Relaxed surfaces of TiFeCoAl (F-43m)

Miller indices refer to the conventional cell with roughly a = 5.8 Å. A slab's termination, or an adsorbate's site, needn't be the most stable one. Unless it was free, the lattice is the bulk crystal's, which may come from another functional.

A (110) slab (7 Al, 7 Co, 7 Fe and 7 Ti atoms), relaxed in r2SCAN+rVV10:
28
Lattice="4.0645 0 0 0 5.7481 0 0 0 26.8935" pbc="T T F"
Al 0 5.741 7.261
Fe 2.032 1.378 7.445
Ti 0 2.881 7.352
Co 2.032 4.369 7.469
Ti 2.032 0.001 9.375
Co 0 1.45 9.373
Al 2.032 2.871 9.382
Fe 0 4.299 9.364
Al 0 -0.001 11.413
Fe 2.032 1.439 11.421
Ti 0 2.876 11.411
Co 2.032 4.309 11.419
Ti 2.032 0 13.447
Co 0 1.438 13.447
Al 2.032 2.874 13.447
Fe 0 4.312 13.447
Al 0 -0.001 15.481
Fe 2.032 1.439 15.472
Ti 0 2.876 15.483
Co 2.032 4.309 15.474
Ti 2.032 0.001 17.519
Co 0 1.45 17.521
Al 2.032 2.871 17.512
Fe 0 4.299 17.529
Fe 2.032 1.378 19.448
Co 2.032 4.369 19.425
Ti 0 2.881 19.542
Al 0 5.741 19.633

A (311) slab (7 Al, 7 Co, 7 Fe and 7 Ti atoms), relaxed in r2SCAN+rVV10 with the first 10 atoms held:
28
Lattice="4.0645 0 0 -2.0323 6.7402 0 0 0 26.3985" pbc="T T F"
Co 0 6.127 11.25
Al 0 3.676 11.683
Fe 0 1.225 12.116
Ti 2.032 5.515 12.549
Co 2.032 3.064 12.983
Al 2.032 0.613 13.416
Fe 0 4.902 13.849
Ti 0 2.451 14.282
Co 0 0 14.716
Al 2.032 4.289 15.149
Ti 0 1.244 7.461
Co 2.032 5.587 7.937
Al 2.032 3.124 8.182
Fe 2.032 0.706 8.631
Ti 0 4.924 8.987
Co 0 2.438 9.512
Al 0 0.008 9.982
Fe 2.032 4.293 10.379
Ti 2.032 1.852 10.813
Fe 2.032 1.858 15.643
Ti 0 6.13 15.993
Co 0 3.676 16.487
Al 0 1.241 16.924
Fe 2.032 5.439 17.3
Ti 2.032 2.999 17.791
Co 2.032 0.578 18.088
Al 0 4.981 18.638
Fe 2.032 6.588 19.04

A (111) slab (5 Al, 5 Co, 5 Fe and 5 Ti atoms), relaxed in r2SCAN+rVV10 with the first 8 atoms held:
20
Lattice="4.0645 0 0 -2.0323 3.52 0 0 0 30.4636" pbc="T T F"
Co 2.032 1.173 12.328
Ti 0 0 13.158
Fe 0 2.347 13.987
Al 2.032 1.173 14.817
Co 0 0 15.647
Ti 0 2.347 16.476
Fe 2.032 1.173 17.306
Al 0 0 18.136
Fe 2.032 1.173 7.555
Al 0 0 8.218
Co 0 2.347 8.982
Ti 2.032 1.173 9.809
Fe 0 0 10.688
Al 0 2.347 11.487
Co 0 2.347 18.968
Ti 2.032 1.173 19.789
Fe 0 0 20.669
Al 0 2.347 21.499
Co 2.032 1.173 22.175
Ti 0 0 23.001

A (210) slab (16 Al, 16 Co, 16 Fe and 16 Ti atoms), relaxed in r2SCAN+rVV10:
64
Lattice="5.7481 0 0 0 12.8531 0 0 0 24.9825" pbc="T T F"
Ti 2.887 3.738 7.443
Al 0.007 3.779 7.407
Co 1.411 1.984 8.11
Fe 4.334 1.991 8.079
Fe 1.563 8.52 8.205
Co 4.193 8.477 8.225
Al 0.008 12.84 8.518
Al 2.865 6.473 8.581
Ti 0.011 6.598 8.569
Ti 2.858 12.824 8.621
Fe 1.442 4.567 9.214
Co 4.297 4.552 9.245
Co 1.366 10.907 9.296
Fe 4.401 10.884 9.254
Al 2.87 2.586 9.941
Ti 5.741 2.574 9.93
Al 0.009 9.005 9.989
Ti 2.861 9.037 9.993
Fe 1.443 0.626 10.521
Co 4.294 0.635 10.527
Fe 4.328 7.066 10.545
Co 1.426 7.068 10.554
Al 0.002 5.146 11.186
Ti 2.879 5.154 11.195
Al 2.875 11.552 11.16
Ti 5.74 11.567 11.16
Co 1.44 3.224 11.859
Fe 4.309 3.224 11.863
Fe 1.426 9.641 11.904
Co 4.316 9.643 11.898
Ti 2.871 1.279 12.468
Al 5.747 1.282 12.473
Al 2.873 7.715 12.51
Ti 5.745 7.718 12.514
Fe 1.435 5.773 13.12
Co 4.314 5.774 13.124
Co 1.442 12.207 13.085
Fe 4.3 12.21 13.078
Ti 0.005 3.843 13.787
Al 2.876 3.851 13.797
Al 0.001 10.298 13.823
Ti 2.866 10.283 13.823
Fe 1.454 1.931 14.437
Co 4.3 1.929 14.428
Co 1.42 8.363 14.456
Fe 4.317 8.371 14.461
Al 5.745 6.411 15.042
Al 2.883 12.846 14.994
Ti 5.735 12.813 14.989
Ti 2.867 6.423 15.052
Co 1.423 4.446 15.738
Co 4.24 10.944 15.686
Fe 1.527 10.966 15.728
Fe 4.316 4.43 15.768
Ti 2.885 2.399 16.413
Al 5.739 2.524 16.401
Ti 5.732 9.027 16.361
Al 2.882 9.01 16.465
Co 1.319 0.52 16.758
Fe 4.437 0.478 16.777
Fe 1.46 7.006 16.903
Co 4.285 7.014 16.872
Ti 0.013 5.259 17.54
Al 2.881 5.218 17.575

A (331) slab (8 Al, 8 Co, 8 Fe and 8 Ti atoms), relaxed in r2SCAN+rVV10 with the first 12 atoms held:
32
Lattice="4.0645 0 0 2.0323 8.8584 0 0 0 24.9199" pbc="T T F"
Co 2.032 5.129 10.647
Ti 4.065 3.73 10.976
Fe 2.032 2.331 11.306
Al 4.065 0.932 11.636
Co 4.065 8.392 11.965
Ti 2.032 6.993 12.295
Fe 4.065 5.595 12.625
Al 2.032 4.196 12.954
Co 4.065 2.797 13.284
Ti 2.032 1.399 13.614
Fe 0 0 13.943
Al 4.065 7.46 14.273
Fe 2.032 1.28 7.537
Al 2.032 8.826 7.688
Co 4.065 7.51 8.113
Ti 2.032 6.064 8.356
Fe 4.065 4.617 8.755
Al 2.032 3.244 8.993
Co 4.065 1.896 9.306
Ti 2.032 0.482 9.644
Fe 2.032 7.875 9.993
Al 4.065 6.516 10.321
Co 2.032 6.085 14.61
Ti 4.065 4.687 14.926
Fe 2.032 3.253 15.288
Al 4.065 1.841 15.606
Co 2.032 0.488 15.859
Ti 2.032 7.965 16.279
Fe 4.065 6.48 16.528
Co 4.065 3.807 17.041
Al 2.032 5.184 17.016
Ti 2.032 2.406 17.412

A (100) slab (5 Al, 5 Co, 5 Fe and 5 Ti atoms), relaxed in r2SCAN+rVV10 with the first 8 atoms held:
20
Lattice="4.0645 0 0 0 4.0645 0 0 0 27.6332" pbc="T T F"
Al 0 0 11.661
Ti 2.032 2.032 11.661
Co 2.032 0 13.098
Fe 0 2.032 13.098
Ti 0 0 14.535
Al 2.032 2.032 14.535
Fe 2.032 0 15.972
Co 0 2.032 15.972
Co 2.032 0 7.519
Fe 0 2.032 7.482
Ti 0 0 8.751
Al 2.032 2.032 8.806
Fe 2.032 0 10.245
Co 0 2.032 10.249
Al 0 0 17.41
Ti 2.032 2.032 17.396
Co 2.032 0 18.864
Fe 0 2.032 18.917
Ti 0 0 20.294
Al 2.032 2.032 20.317

A (110) slab (10 Al, 10 Co, 10 Fe and 10 Ti atoms), relaxed in r2SCAN+rVV10 with the first 16 atoms held:
40
Lattice="4.0645 0 0 0 5.7481 0 0 0 32.9903" pbc="T T F"
Ti 2.032 0 13.447
Co 0 1.437 13.447
Al 2.032 2.874 13.447
Fe 0 4.311 13.447
Al 0 0 15.479
Fe 2.032 1.437 15.479
Ti 0 2.874 15.479
Co 2.032 4.311 15.479
Ti 2.032 0 17.511
Co 0 1.437 17.511
Al 2.032 2.874 17.511
Fe 0 4.311 17.511
Al 0 0 19.544
Fe 2.032 1.437 19.544
Ti 0 2.874 19.544
Co 2.032 4.311 19.544
Al 0 5.74 7.261
Fe 2.032 1.378 7.445
Ti 0 2.881 7.352
Co 2.032 4.369 7.469
Ti 2.032 0.001 9.375
Co 0 1.45 9.373
Al 2.032 2.871 9.382
Fe 0 4.299 9.364
Al 0 -0.001 11.413
Fe 2.032 1.439 11.421
Ti 0 2.876 11.411
Co 2.032 4.309 11.419
Ti 2.032 0.002 21.579
Co 0 1.435 21.571
Al 2.032 2.874 21.578
Fe 0 4.313 21.569
Fe 2.032 1.425 23.626
Ti 0 2.875 23.616
Co 2.032 4.324 23.618
Al 0 5.745 23.608
Co 0 1.495 25.522
Fe 0 4.252 25.545
Ti 2.032 0.007 25.639
Al 2.032 2.866 25.73
